Relaxed structures from a DFT study of these cases:
- MoCl5 adsorbed on a full inhibitor layer of butylphosphonic acid (bound by BuPO3H2 → PC4H10O3* + ½ H2; 5.9 per nm²) on bare Mo(110)
- the reaction [C4H9O3P]H* + MoCl5 → [C4H9O3P]MoCl4* + HCl at a full inhibitor layer of butylphosphonic acid (bound by BuPO3H2 → PC4H10O3* + ½ H2; 5.9 per nm²) on bare Mo(110)
- the reaction MoCl5 → MoCl4* + Cl* at a full inhibitor layer of butylphosphonic acid (bound by BuPO3H2 → PC4H10O3* + ½ H2; 5.9 per nm²) on bare Mo(110)
- MoCl5 adsorbed on a full inhibitor layer of butylphosphonic acid (bound by BuPO3H2 → PC4H10O3* + ½ H2; 5.9 per nm²), less one molecule per cell, on bare Mo(110)
- the reaction MoCl5 → MoCl4* + Cl* at a full inhibitor layer of butylphosphonic acid (bound by BuPO3H2 → PC4H10O3* + ½ H2; 5.9 per nm²), less one molecule per cell, on bare Mo(110)
- the reaction [C4H9O3P]H* + MoCl5 → [C4H9O3P]MoCl4* + HCl at a full inhibitor layer of butylphosphonic acid (bound by BuPO3H2 → PC4H10O3* + ½ H2; 5.9 per nm²), less one molecule per cell, on bare Mo(110)

They can include metastable forms and reference structures, such as a clean host or a free molecule. Learned potentials proposed many of the starting structures, and made any amorphous part.

A slab (C32Cl5H80Mo89O24P8, net moment 2.7 μB), relaxed in r2SCAN+rVV10 with the first 44 atoms held:
238
Lattice="12.9631 0 0 -6.1003 11.8623 0 0 0 32.5" pbc="T T F"
Mo 6.482 0 6
Mo 9.15 0.539 6
Mo 11.819 1.078 6
Mo 1.525 1.618 6
Mo 4.194 2.157 6
Mo 6.863 2.696 6
Mo 9.532 3.235 6
Mo -0.762 3.774 6
Mo 1.906 4.314 6
Mo 4.575 4.853 6
Mo 7.244 5.392 6
Mo -3.05 5.931 6
Mo -0.381 6.47 6
Mo 2.288 7.01 6
Mo 4.957 7.549 6
Mo 7.625 8.088 6
Mo -2.669 8.627 6
Mo 0 9.166 6
Mo 2.669 9.706 6
Mo 5.338 10.245 6
Mo -4.957 10.784 6
Mo -2.288 11.323 6
Mo 0 0 8.223
Mo 2.669 0.539 8.223
Mo 5.338 1.078 8.223
Mo 8.007 1.618 8.223
Mo 10.676 2.157 8.223
Mo 0.381 2.696 8.223
Mo 3.05 3.235 8.223
Mo 5.719 3.774 8.223
Mo 8.388 4.314 8.223
Mo -1.906 4.853 8.223
Mo 0.763 5.392 8.223
Mo 3.431 5.931 8.223
Mo 6.1 6.47 8.223
Mo 8.769 7.01 8.223
Mo -1.525 7.549 8.223
Mo 1.144 8.088 8.223
Mo 3.813 8.627 8.223
Mo 6.482 9.166 8.223
Mo -3.813 9.706 8.223
Mo -1.144 10.245 8.223
Mo 1.525 10.784 8.223
Mo 4.194 11.323 8.223
Mo 1.528 1.621 10.442
Mo 4.202 2.166 10.435
Mo 6.869 2.704 10.42
Mo 4.582 4.866 10.443
Mo 7.245 5.39 10.433
Mo 7.61 8.08 10.431
Mo -2.674 8.593 10.448
Mo 5.334 10.238 10.449
Mo -2.299 11.319 10.419
Mo 0.38 11.846 10.423
Mo 9.153 0.531 10.458
Mo 11.82 1.094 10.473
Mo 9.557 3.241 10.465
Mo -0.749 3.764 10.492
Mo 1.91 4.326 10.451
Mo -3.034 5.917 10.483
Mo -0.384 6.463 10.497
Mo 2.298 7.021 10.466
Mo 4.946 7.567 10.461
Mo 0.001 9.148 10.477
Mo 2.662 9.707 10.472
Mo -4.972 10.774 10.463
Mo 8.016 1.63 12.481
Mo 8.72 7.09 12.539
Mo -1.15 10.202 12.484
Mo 12.946 0.024 12.608
Mo 2.735 0.494 12.558
Mo 5.263 1.044 12.562
Mo 0.473 2.703 12.635
Mo 3.074 3.177 12.568
Mo 5.825 3.76 12.612
Mo 8.355 4.293 12.632
Mo 3.453 5.924 12.619
Mo 6.076 6.457 12.632
Mo 1.16 8.139 12.61
Mo -3.892 9.729 12.565
Mo 4.179 11.349 12.578
Mo -1.859 4.836 12.664
Mo 0.766 5.456 12.654
Mo -1.571 7.547 12.746
Mo 3.83 8.676 12.691
Mo 6.476 9.161 12.666
Mo 1.469 10.797 12.749
Mo 10.636 2.136 12.755
O 7.694 0.531 14.343
O -1.399 9.002 14.438
O -3.547 11.07 14.353
O 10.183 0.634 14.545
O 11.061 3.252 14.571
O -2.096 6.095 14.571
O 1.058 9.453 14.551
O 4.885 1.12 14.722
O 5.941 3.407 14.724
O 8.743 4.611 14.698
O 0.549 2.855 14.832
O 3.441 3.163 14.798
O 3.312 5.574 14.757
O 6.546 9.103 14.778
O -5.907 11.837 14.822
H 3.439 4.221 14.881
O 0.858 6.026 14.881
O 8.707 7.158 14.862
O 4.045 8.889 14.92
Cl 6.061 6.226 15.034
H 7.708 7.04 15.05
P 9.509 5.818 15.233
P 8.862 0.799 15.324
P 4.842 2.542 15.288
H -0.838 11.721 15.33
H 8.75 3.026 15.385
P -0.264 9.5 15.363
P -4.519 11.606 15.424
H 1.632 1.881 15.508
P -0.749 3.188 15.584
H 3.11 8.088 15.603
H 5.828 11.278 15.648
H -0.222 5.265 15.702
P 2.175 6.071 15.67
P 5.338 9.213 15.704
O -0.61 10.908 15.902
O 2.097 1.119 15.972
O 8.731 2.22 15.963
O 2.517 7.475 16.201
O 5.279 10.688 16.243
O -0.648 4.572 16.298
H 2.82 10.588 16.465
H -4.739 9.54 16.55
H 11.397 1.231 16.683
H -0.409 7.578 16.747
H 1.381 11.549 16.736
C 2.474 11.59 16.723
C -4.366 10.527 16.837
H 1.893 4.034 16.868
C -0.083 8.608 16.91
H -3.277 10.433 16.944
C -0.949 2.076 16.984
C 9.454 5.645 16.997
H 0.059 1.675 17.135
C 4.739 2.59 17.067
C 2.196 5.049 17.14
H 5.041 7.282 17.054
H 0.994 8.556 17.065
H 9.863 4.662 17.238
H 8.375 5.59 17.204
H 6.59 8.019 17.239
C 5.518 8.245 17.22
H 3.717 2.277 17.292
H 4.836 3.648 17.334
H -3.035 7.716 17.316
H 3.264 5.01 17.391
H 5.747 0.742 17.536
H 6.742 2.185 17.741
H -1.774 6.591 17.807
C -2.855 6.753 17.806
C 5.738 1.778 17.887
H 6.901 11.111 18.046
C 9.067 0.198 18.086
H -1.811 9.212 18.099
C -0.72 9.245 18.149
C -4.975 11.046 18.138
H 10.14 0.02 18.173
H 8.91 1.275 18.185
H 0.37 5.606 18.168
H -0.452 10.303 18.179
H 1.491 0.198 18.32
C 11.536 2.686 18.309
H 10.45 2.813 18.295
H -0.997 3.681 18.439
C 1.442 5.548 18.37
H 4.911 9.891 18.544
H 1.778 6.557 18.613
H 2.972 8.382 18.552
C 5.079 8.811 18.585
Cl 6.274 5.358 18.869
H 3.976 7.031 19.032
H 1.15 11.499 19.063
C -3.373 6.804 19.238
H 8.524 7.039 19.223
C 3.848 8.111 19.151
H 7.989 9.153 19.166
H 2.4 10.281 19.154
C 2.225 11.358 19.215
H 4.051 0.075 19.299
H 3.197 1.623 19.274
H 1.278 3.638 19.342
H 5.9 8.654 19.289
C -4.611 10.172 19.331
H 11.559 0.802 19.364
C 5.369 1.8 19.372
C -0.238 8.589 19.439
H 0.857 8.561 19.43
H -3.52 10.099 19.396
H 0.071 1.719 19.5
C 11.943 1.818 19.497
H -0.562 7.544 19.478
C 1.694 4.629 19.561
H 9.222 4.686 19.587
C 4.058 1.096 19.694
H 5.31 2.839 19.709
H 2.773 4.49 19.688
H -2.887 7.629 19.765
H 6.179 1.343 19.947
H -2.105 5.2 19.969
C 9.811 5.51 20.003
C 8.714 0.024 20.586
C 3.631 8.428 20.624
C -5.166 10.711 20.64
H 6.704 10.745 20.619
H 8.486 1.088 20.674
C -0.707 9.329 20.684
H -1.798 9.363 20.748
H -0.348 10.362 20.682
H 3.904 1.04 20.773
C 11.478 2.376 20.833
H 0.037 5.378 20.752
H 3.683 9.5 20.817
H -4.803 11.725 20.83
H 3.684 11.763 20.772
H 10.396 2.521 20.854
C 1.106 5.175 20.853
H -1.018 3.339 21.039
H 2.657 8.078 20.975
H 9.544 5.62 21.057
H 1.598 6.109 21.132
Mo 6.588 5.033 21.178
H 4.395 7.946 21.235
H 2.078 11.367 21.383
H -4.875 10.083 21.482
H -0.339 8.849 21.592
H 11.737 1.702 21.651
H 1.241 4.476 21.679
Cl 7.08 7.228 21.661
Cl 4.479 4.67 21.963
Cl 7.639 3.273 22.243

A slab (C32H80Mo88O24P8), relaxed in r2SCAN+rVV10 with the first 44 atoms held:
232
Lattice="12.9631 0 0 -6.1003 11.8623 0 0 0 30" pbc="T T F"
Mo 6.482 0 6
Mo 9.15 0.539 6
Mo 11.819 1.078 6
Mo 1.525 1.618 6
Mo 4.194 2.157 6
Mo 6.863 2.696 6
Mo 9.532 3.235 6
Mo -0.762 3.774 6
Mo 1.906 4.314 6
Mo 4.575 4.853 6
Mo 7.244 5.392 6
Mo -3.05 5.931 6
Mo -0.381 6.47 6
Mo 2.288 7.01 6
Mo 4.957 7.549 6
Mo 7.625 8.088 6
Mo -2.669 8.627 6
Mo 0 9.166 6
Mo 2.669 9.706 6
Mo 5.338 10.245 6
Mo -4.957 10.784 6
Mo -2.288 11.323 6
Mo 0 0 8.223
Mo 2.669 0.539 8.223
Mo 5.338 1.078 8.223
Mo 8.007 1.618 8.223
Mo 10.676 2.157 8.223
Mo 0.381 2.696 8.223
Mo 3.05 3.235 8.223
Mo 5.719 3.774 8.223
Mo 8.388 4.314 8.223
Mo -1.906 4.853 8.223
Mo 0.763 5.392 8.223
Mo 3.431 5.931 8.223
Mo 6.1 6.47 8.223
Mo 8.769 7.01 8.223
Mo -1.525 7.549 8.223
Mo 1.144 8.088 8.223
Mo 3.813 8.627 8.223
Mo 6.482 9.166 8.223
Mo -3.813 9.706 8.223
Mo -1.144 10.245 8.223
Mo 1.525 10.784 8.223
Mo 4.194 11.323 8.223
Mo 6.499 0.002 10.439
Mo 4.207 2.174 10.446
Mo 4.571 4.851 10.449
Mo 7.231 5.381 10.444
Mo 7.62 8.08 10.426
Mo -2.674 8.609 10.428
Mo -2.283 11.34 10.422
Mo 9.156 0.532 10.509
Mo 11.82 1.085 10.482
Mo 1.519 1.627 10.455
Mo 6.875 2.698 10.455
Mo 9.541 3.235 10.461
Mo -0.751 3.779 10.478
Mo 1.893 4.315 10.469
Mo 9.913 5.917 10.462
Mo -0.386 6.462 10.465
Mo 2.287 6.999 10.46
Mo 4.938 7.54 10.467
Mo 0.015 9.163 10.454
Mo 2.672 9.717 10.477
Mo 5.34 10.24 10.45
Mo -4.966 10.784 10.456
Mo 2.727 0.506 12.545
Mo 8.794 7.045 12.535
Mo -3.893 9.725 12.547
Mo -1.125 10.243 12.467
Mo 5.292 1.082 12.592
Mo 8.058 1.57 12.597
Mo 3.062 3.176 12.592
Mo 5.79 3.807 12.65
Mo 8.349 4.28 12.645
Mo -1.921 4.934 12.63
Mo 3.439 5.893 12.64
Mo 6.045 6.487 12.575
Mo -1.579 7.617 12.623
Mo 1.147 8.126 12.584
Mo 3.797 8.634 12.62
Mo 6.547 9.117 12.578
Mo 6.829 11.831 12.642
Mo 10.687 2.224 12.678
Mo 0.427 2.695 12.678
Mo 0.722 5.445 12.685
Mo 4.255 11.311 12.676
Mo 1.445 10.773 12.752
O -3.469 11.051 14.318
O -1.512 8.975 14.383
O 7.802 0.27 14.474
O 6.384 7.834 14.522
O 0.961 9.323 14.605
O 8.46 4.438 14.736
O 5.068 1.195 14.767
O 5.813 3.653 14.799
O 3.315 5.537 14.848
O 0.785 5.78 14.845
O 4.126 11.511 14.834
O 0.46 2.626 14.901
O 10.909 2.577 14.868
O 3.385 3.09 14.896
H 3.388 4.144 14.924
O -2.196 5.585 14.88
O 8.757 6.989 14.929
O 3.984 8.52 14.891
O -5.896 11.526 14.919
H 7.773 7.197 14.965
P 4.858 2.602 15.309
P 9.31 5.529 15.328
P -0.389 9.405 15.345
P -4.46 11.441 15.426
H -0.791 11.644 15.359
P 8.949 0.122 15.503
P 5.34 8.336 15.55
H 1.624 1.709 15.57
H 2.868 7.889 15.639
H 6.079 10.414 15.633
H 9.723 2.095 15.673
P -0.81 2.764 15.74
P 2.048 5.893 15.662
H -1.225 4.861 15.819
O -0.701 10.82 15.929
O 2.087 0.951 16.044
O 9.111 1.505 16.225
O 5.834 9.647 16.236
O 2.287 7.319 16.254
H -4.559 9.298 16.367
O -0.876 4.157 16.455
H 4.966 6.221 16.508
H 2.439 9.88 16.469
H -0.923 7.485 16.617
C -4.212 10.266 16.743
H 11.779 0.701 16.84
H 1.675 3.865 16.836
H -3.125 10.196 16.831
C 2.361 10.9 16.844
C 5.39 7.153 16.898
C -0.39 8.412 16.853
H 6.462 6.968 17.049
H 0.649 8.131 17.01
H 1.3 11.092 17.019
C 4.897 2.555 17.1
C 2.052 4.847 17.125
C 9.096 5.323 17.097
C -0.769 1.659 17.164
H 7.051 2.531 17.177
H 8.009 5.361 17.244
H 6.307 0.956 17.323
H 9.384 4.285 17.292
H 0.288 1.482 17.376
H 4.032 1.972 17.43
H 4.761 3.585 17.448
H 3.111 4.723 17.371
C 6.215 1.999 17.637
H -3.241 7.309 17.654
H 7.08 10.953 17.937
H -2.082 6.04 18.024
C -3.149 6.285 18.03
H 4.169 10.734 18.016
H 0.263 5.524 18.118
H 3.697 7.778 18.074
C -0.915 9.079 18.128
H -1.999 9.205 18.087
C -4.855 10.617 18.083
C 3.136 11.076 18.146
C 4.758 7.567 18.224
H -0.501 10.088 18.206
H 10.429 2.226 18.287
C 1.322 5.385 18.349
H 9.282 0.275 18.41
C 11.513 2.17 18.435
H -4.311 11.455 18.534
H -1.113 3.188 18.645
H 1.725 6.368 18.612
H 5.221 8.493 18.579
H 7.53 8.617 18.565
H 4.447 5.555 18.913
H 2.397 9.249 18.998
C 8.102 9.428 19.032
H -3.842 9.048 19.15
C 6.321 2.073 19.159
H 1.096 3.451 19.262
C 4.91 6.478 19.281
H -0.97 7.292 19.341
C 2.465 10.306 19.277
H 11.487 0.258 19.422
H 5.974 6.247 19.418
H 0.534 8.17 19.426
C -0.551 8.301 19.389
H 1.431 10.659 19.373
H 5.198 0.253 19.514
H 7.308 1.695 19.452
H 6.288 3.123 19.477
H 8.758 4.102 19.546
C 1.465 4.445 19.541
C 9.278 6.216 19.459
H 8.235 6.551 19.462
C 11.828 1.277 19.63
H -0.046 1.21 19.748
H 4.248 1.72 19.737
H 2.53 4.318 19.774
C 5.238 1.282 19.884
H 10.402 4.464 20.056
C 9.374 4.83 20.08
H -3.137 6.933 20.081
H 6.491 10.114 20.31
C 7.52 9.756 20.398
H 3.232 7.119 20.493
H -0.345 5.048 20.57
C 4.289 6.865 20.615
H 4.207 10.101 20.552
C 3.172 10.446 20.616
C -1.02 8.998 20.659
H -2.102 9.158 20.65
H 10.121 1.886 20.823
C 0.725 4.948 20.772
H -0.547 9.977 20.766
C 11.204 1.775 20.925
H -4.865 10.543 20.891
H 3.192 11.489 20.94
H 5.423 1.245 20.96
H 4.788 7.738 21.041
H 9.045 4.837 21.121
H 1.092 5.932 21.075
H 7.517 8.882 21.053
H -1.356 2.75 21.206
H 4.355 6.052 21.341
H 2.676 9.861 21.394
H -0.779 8.412 21.548
H 0.844 4.27 21.619
H 11.393 1.085 21.751

A slab (C32Cl5H80Mo89O24P8, net moment 2 μB), relaxed in r2SCAN+rVV10 with the first 44 atoms held:
238
Lattice="12.9631 0 0 -6.1003 11.8623 0 0 0 32.5" pbc="T T F"
Mo 6.482 0 6
Mo 9.15 0.539 6
Mo 11.819 1.078 6
Mo 1.525 1.618 6
Mo 4.194 2.157 6
Mo 6.863 2.696 6
Mo 9.532 3.235 6
Mo -0.762 3.774 6
Mo 1.906 4.314 6
Mo 4.575 4.853 6
Mo 7.244 5.392 6
Mo -3.05 5.931 6
Mo -0.381 6.47 6
Mo 2.288 7.01 6
Mo 4.957 7.549 6
Mo 7.625 8.088 6
Mo -2.669 8.627 6
Mo 0 9.166 6
Mo 2.669 9.706 6
Mo 5.338 10.245 6
Mo -4.957 10.784 6
Mo -2.288 11.323 6
Mo 0 0 8.223
Mo 2.669 0.539 8.223
Mo 5.338 1.078 8.223
Mo 8.007 1.618 8.223
Mo 10.676 2.157 8.223
Mo 0.381 2.696 8.223
Mo 3.05 3.235 8.223
Mo 5.719 3.774 8.223
Mo 8.388 4.314 8.223
Mo -1.906 4.853 8.223
Mo 0.763 5.392 8.223
Mo 3.431 5.931 8.223
Mo 6.1 6.47 8.223
Mo 8.769 7.01 8.223
Mo -1.525 7.549 8.223
Mo 1.144 8.088 8.223
Mo 3.813 8.627 8.223
Mo 6.482 9.166 8.223
Mo -3.813 9.706 8.223
Mo -1.144 10.245 8.223
Mo 1.525 10.784 8.223
Mo 4.194 11.323 8.223
Mo 1.523 1.606 10.445
Mo -0.759 3.767 10.447
Mo 4.571 4.86 10.418
Mo 7.245 5.379 10.434
Mo 2.285 7.012 10.434
Mo 4.954 7.556 10.441
Mo 7.632 8.097 10.43
Mo -2.662 8.624 10.441
Mo 5.344 10.247 10.447
Mo -2.284 11.326 10.441
Mo 6.496 0.01 10.502
Mo 9.153 0.529 10.504
Mo 11.809 1.082 10.461
Mo 4.2 2.143 10.45
Mo 6.88 2.698 10.493
Mo 9.521 3.23 10.49
Mo 1.894 4.311 10.456
Mo -3.043 5.917 10.464
Mo -0.391 6.476 10.455
Mo 0 9.169 10.485
Mo 2.664 9.72 10.47
Mo -4.958 10.794 10.45
Mo 5.73 3.815 12.513
Mo 8.789 6.99 12.486
Mo 2.728 0.595 12.59
Mo 0.427 2.658 12.625
Mo 2.992 3.284 12.558
Mo -1.896 4.883 12.584
Mo 0.749 5.426 12.611
Mo 3.499 5.911 12.551
Mo 6.034 6.46 12.56
Mo 1.148 8.093 12.578
Mo 3.794 8.593 12.601
Mo 6.551 9.109 12.564
Mo -3.873 9.71 12.61
Mo -1.15 10.277 12.56
Mo 4.254 11.274 12.631
Mo 6.858 11.802 12.647
Mo 5.262 1.112 12.653
Mo 8.088 1.57 12.711
Mo 10.734 2.192 12.666
Mo 8.364 4.312 12.738
Mo -1.581 7.564 12.752
Mo 1.457 10.787 12.779
O 5.521 2.571 14.407
O 3.375 4.621 14.364
O 6.396 7.818 14.365
O -1.377 9.025 14.413
O 8.012 2.958 14.534
O 8.463 5.887 14.463
O 1.097 9.291 14.549
O 7.918 0.136 14.587
O -2.014 6.114 14.555
O 0.585 2.472 14.801
O 11.027 2.459 14.841
O 1.008 5.318 14.804
O 3.95 8.271 14.834
O -3.96 9.934 14.763
O 4.202 11.268 14.795
O -5.919 11.61 14.814
O 2.512 0.585 14.896
H 1.93 1.396 14.942
P 6.68 3.01 15.321
H 7.043 5.131 15.253
P -4.558 11.209 15.346
P 2.387 5.109 15.439
P 9.657 6.254 15.386
P 5.367 8.248 15.436
H -3.601 8.49 15.414
P -0.189 9.162 15.389
H 3.174 7.204 15.467
H 5.217 10.397 15.48
H 10.002 1.855 15.65
H -0.082 4.764 15.588
P 2.986 11.779 15.577
P -0.661 2.706 15.661
O 6.491 4.506 15.783
H -0.455 6.941 15.807
O -3.481 7.681 15.988
O 5.702 9.655 15.979
O 2.856 6.443 16.077
O -0.652 4.172 16.192
O -0.428 10.477 16.217
O 9.446 1.26 16.268
C -0.045 7.73 16.439
H 2.126 3.011 16.529
H 9.477 4.207 16.538
H 1.026 7.535 16.484
H 6.474 1.051 16.61
H 5.296 6.172 16.551
H 2.69 9.7 16.683
C 6.705 2.093 16.849
C 2.517 3.985 16.824
C 5.572 7.183 16.844
H 3.604 3.862 16.913
C 9.679 5.235 16.855
H 12.037 0.735 16.983
H 6.654 7.175 17.021
C 2.586 10.745 16.988
H 7.755 2.122 17.143
H -0.756 10.419 17.148
C -4.343 11.165 17.117
C -0.625 1.765 17.187
H -2.241 5.24 17.171
H 1.531 10.913 17.205
H -3.306 10.836 17.251
H 1.751 0.335 17.479
H 0.436 1.743 17.457
H 7.786 9.252 17.644
H 6.649 10.573 17.778
H 5.686 3.682 17.942
H 7.77 5.306 17.893
C -0.627 7.659 17.861
H 3.762 7.7 17.904
H 4.882 2.109 18.021
C 5.857 2.604 18.022
C 8.796 5.66 18.038
H -0.947 6.622 18.006
H -1.53 8.265 17.978
C -5.275 10.299 17.956
H 0.857 4.526 18.103
H 8.756 6.751 18.109
C 4.832 7.604 18.11
H 4.467 10.844 18.077
H 10.491 2.316 18.162
C 1.946 4.446 18.165
C 3.408 11.075 18.244
H 9.449 0.286 18.435
C 11.564 2.368 18.362
H 2.322 5.449 18.394
H 5.186 8.585 18.436
H -1.147 3.428 18.462
H 1.407 7.911 18.52
H 4.701 5.6 18.865
C 0.402 7.992 18.949
H 2.007 2.471 19.032
Cl -1.369 11.129 19.097
H 9.485 4.019 19.241
C 5.043 6.581 19.22
C 6.583 2.318 19.337
H 7.553 2.831 19.308
H 3.441 3.42 19.309
C 2.35 3.484 19.279
C 9.362 5.1 19.341
H 0.284 9.029 19.268
H 3.014 9.257 19.33
H 6.793 1.245 19.402
H 6.116 6.479 19.408
C -4.953 10.438 19.43
H -2.593 5.508 19.486
C 2.886 10.333 19.467
H 1.809 10.508 19.543
H 11.657 0.591 19.572
H -3.884 10.288 19.568
C 11.879 1.658 19.673
H -5.152 11.466 19.746
H 0.519 6.035 19.845
H -0.008 1.727 19.869
H 7.499 8.431 20.047
C 0.314 7.06 20.148
H 6.157 9.569 20.136
C 7.232 9.463 20.292
H 3.248 7.017 20.352
H 5.54 3.817 20.513
H 7.515 4.96 20.466
C 4.326 6.94 20.512
H 4.871 2.188 20.649
C 5.798 2.754 20.562
C 8.508 5.405 20.559
H -0.674 7.082 20.604
H 10.032 2.168 20.694
H 0.74 3.922 20.674
C 1.832 3.885 20.651
H 8.385 6.481 20.698
H 4.632 10.689 20.722
C 3.544 10.772 20.765
C 11.112 2.24 20.85
H 2.201 4.872 20.935
H 1.035 7.334 20.921
H 4.673 7.899 20.902
H -1.611 3.296 20.995
H 3.3 11.812 20.993
Cl -2.543 8.646 21.095
H 4.495 6.187 21.283
H 2.157 3.178 21.413
H 7.433 9.613 21.354
Cl 2.874 0.602 21.545
H 6.371 2.591 21.476
H 8.964 5.008 21.468
H 3.198 10.165 21.603
Mo -1.781 10.723 21.6
H 11.349 1.712 21.775
Cl 0.424 11.119 21.888
Cl -2.141 10.406 23.852

A slab (C32Cl4H79Mo89O24P8, net moment 2.6 μB), relaxed in r2SCAN+rVV10 with the first 44 atoms held:
236
Lattice="12.9631 0 0 -6.1003 11.8623 0 0 0 32.5" pbc="T T F"
Mo 6.482 0 6
Mo 9.15 0.539 6
Mo 11.819 1.078 6
Mo 1.525 1.618 6
Mo 4.194 2.157 6
Mo 6.863 2.696 6
Mo 9.532 3.235 6
Mo -0.762 3.774 6
Mo 1.906 4.314 6
Mo 4.575 4.853 6
Mo 7.244 5.392 6
Mo -3.05 5.931 6
Mo -0.381 6.47 6
Mo 2.288 7.01 6
Mo 4.957 7.549 6
Mo 7.625 8.088 6
Mo -2.669 8.627 6
Mo 0 9.166 6
Mo 2.669 9.706 6
Mo 5.338 10.245 6
Mo -4.957 10.784 6
Mo -2.288 11.323 6
Mo 0 0 8.223
Mo 2.669 0.539 8.223
Mo 5.338 1.078 8.223
Mo 8.007 1.618 8.223
Mo 10.676 2.157 8.223
Mo 0.381 2.696 8.223
Mo 3.05 3.235 8.223
Mo 5.719 3.774 8.223
Mo 8.388 4.314 8.223
Mo -1.906 4.853 8.223
Mo 0.763 5.392 8.223
Mo 3.431 5.931 8.223
Mo 6.1 6.47 8.223
Mo 8.769 7.01 8.223
Mo -1.525 7.549 8.223
Mo 1.144 8.088 8.223
Mo 3.813 8.627 8.223
Mo 6.482 9.166 8.223
Mo -3.813 9.706 8.223
Mo -1.144 10.245 8.223
Mo 1.525 10.784 8.223
Mo 4.194 11.323 8.223
Mo 1.523 1.605 10.445
Mo -0.754 3.769 10.444
Mo 4.57 4.855 10.417
Mo 7.248 5.379 10.431
Mo 2.283 7.009 10.434
Mo 4.95 7.549 10.44
Mo 7.631 8.097 10.423
Mo -2.656 8.63 10.437
Mo 5.334 10.241 10.438
Mo -4.96 10.793 10.448
Mo -2.283 11.333 10.446
Mo 6.491 0.017 10.512
Mo 9.143 0.53 10.505
Mo 11.802 1.08 10.453
Mo 4.202 2.143 10.46
Mo 6.881 2.701 10.504
Mo 9.523 3.233 10.487
Mo 1.898 4.31 10.454
Mo -3.033 5.925 10.457
Mo -0.385 6.481 10.452
Mo 0 9.173 10.493
Mo 2.656 9.717 10.469
Mo 5.746 3.806 12.531
Mo 6.044 6.45 12.543
Mo 8.801 6.996 12.473
Mo 2.713 0.601 12.614
Mo 0.424 2.653 12.616
Mo 3 3.259 12.564
Mo -1.876 4.888 12.578
Mo 0.775 5.413 12.612
Mo 3.504 5.89 12.557
Mo 1.144 8.1 12.595
Mo 3.792 8.578 12.594
Mo 6.538 9.103 12.558
Mo -3.877 9.717 12.593
Mo -1.164 10.285 12.582
Mo 4.23 11.261 12.621
Mo 6.821 11.798 12.613
Mo 5.259 1.112 12.687
Mo 8.099 1.576 12.73
Mo 10.732 2.185 12.656
Mo 8.407 4.322 12.719
Mo -1.564 7.577 12.761
Mo 1.435 10.8 12.799
O 6.408 7.789 14.343
O 5.691 2.592 14.445
O 3.438 4.518 14.354
O -1.383 9.036 14.399
O 8.151 3.034 14.518
O 8.539 5.933 14.452
O -1.954 6.146 14.521
O 1.046 9.413 14.482
O 7.893 0.16 14.593
O -4.099 9.885 14.736
O 2.296 0.509 14.832
O 0.547 2.41 14.79
O 10.994 2.4 14.824
O 1.085 5.197 14.776
O 3.948 8.148 14.804
O 4.144 11.199 14.757
O 6.869 11.531 14.783
H 1.724 1.337 14.922
H 7.228 5.279 15.143
P 6.824 3.152 15.323
P -4.734 11.142 15.323
P 2.447 4.975 15.446
P -3.228 6.318 15.375
H -0.031 6.891 15.405
P 5.361 8.17 15.417
H -3.58 8.552 15.37
P -0.2 9.18 15.428
H -0.053 4.713 15.535
H 3.221 7.051 15.483
H 5.147 10.32 15.452
P -0.702 2.676 15.641
O 6.551 4.683 15.566
P 2.953 11.72 15.579
H 9.965 1.787 15.658
O -3.4 7.748 15.939
O 5.632 9.586 15.965
O -0.688 4.159 16.105
O 2.946 6.287 16.099
C 0.225 7.621 16.166
H 1.312 7.66 16.175
O 9.449 1.179 16.288
O -0.499 10.242 16.446
H 5.315 6.099 16.532
Cl 4.353 1.052 16.643
H 2.141 2.888 16.555
H 9.519 4.319 16.619
H 2.875 9.617 16.644
C 2.517 3.87 16.837
C 5.596 7.108 16.821
C 9.77 5.353 16.874
H 11.982 0.759 17.033
H 6.978 1.456 17.01
C 7.055 2.542 16.992
H 3.597 3.729 16.97
H 6.681 7.097 16.984
C 2.619 10.63 16.965
H 8.113 2.774 17.148
H -2.139 5.334 17.144
C -4.539 11.074 17.116
C -0.678 1.793 17.2
H -3.568 10.555 17.188
H 1.546 10.648 17.16
H 1.719 0.234 17.469
H 0.378 1.783 17.496
C -0.244 7.183 17.545
H -0.147 6.095 17.59
H -1.296 7.416 17.702
H 6.417 10.594 17.743
H 7.524 9.248 17.795
H 6.016 4.207 17.926
H 3.816 7.745 17.864
H 8.882 6.987 17.995
C 7.435 10.319 18.009
H 4.455 11.124 18.023
H 10.411 2.397 18.108
C 6.255 3.164 18.142
H 0.817 4.395 18.068
C 1.906 4.367 18.15
H 7.949 5.494 18.053
C 8.965 5.901 18.064
C 4.869 7.548 18.084
C 3.382 11.065 18.234
Mo -1.529 11.18 18.17
C 11.48 2.445 18.333
H 5.314 2.629 18.262
H -1.219 3.503 18.408
H 2.235 5.39 18.352
H 1.654 7.609 18.422
H 5.302 8.486 18.429
H 9.166 0.219 18.481
H 0.464 8.876 18.644
C 0.597 7.792 18.655
H 4.529 5.556 18.791
H 2.001 2.423 19.043
Cl -2.358 9.133 19.003
C 4.961 6.488 19.174
C 2.311 3.443 19.285
H 3.403 3.389 19.339
H -2.284 5.967 19.34
Cl 0.414 11.608 19.268
C 7.049 3.08 19.448
H 7.845 3.826 19.434
C 9.661 5.563 19.379
H 6.018 6.272 19.371
H 3.811 9.309 19.413
H 2.136 9.762 19.416
H 7.539 2.105 19.498
H 9.767 4.479 19.47
C 3.145 10.165 19.451
C -5.317 10.566 19.497
H 11.519 0.698 19.575
C 11.751 1.762 19.667
H -5.525 11.614 19.72
H -4.28 10.408 19.765
Cl 3.498 0.488 19.902
H -0.142 1.825 19.888
C 0.278 7.25 20.038
H 0.391 6.164 20.069
H 5.713 9.806 20.149
H 7.009 8.608 20.163
H 3.203 7.08 20.296
H -0.743 7.495 20.328
C 6.775 9.661 20.351
C 4.262 6.874 20.469
H 8.904 7.217 20.546
H 9.881 2.305 20.626
C 1.756 3.835 20.644
H 0.664 3.891 20.63
H 5.635 4.209 20.65
C 8.945 6.127 20.596
H 5.44 2.455 20.746
C 6.176 3.26 20.68
H 7.921 5.75 20.671
C 10.956 2.363 20.816
H 0.943 7.675 20.795
C 3.331 10.892 20.777
H 4.707 7.765 20.915
H 4.338 11.296 20.889
H 2.627 11.722 20.869
H -1.751 3.415 20.967
H 2.131 4.81 20.962
H 4.327 6.069 21.204
H 2.044 3.1 21.398
H 6.937 9.848 21.414
H 9.463 5.855 21.518
H 6.775 3.249 21.593
H 3.155 10.214 21.615
H 11.156 1.835 21.75
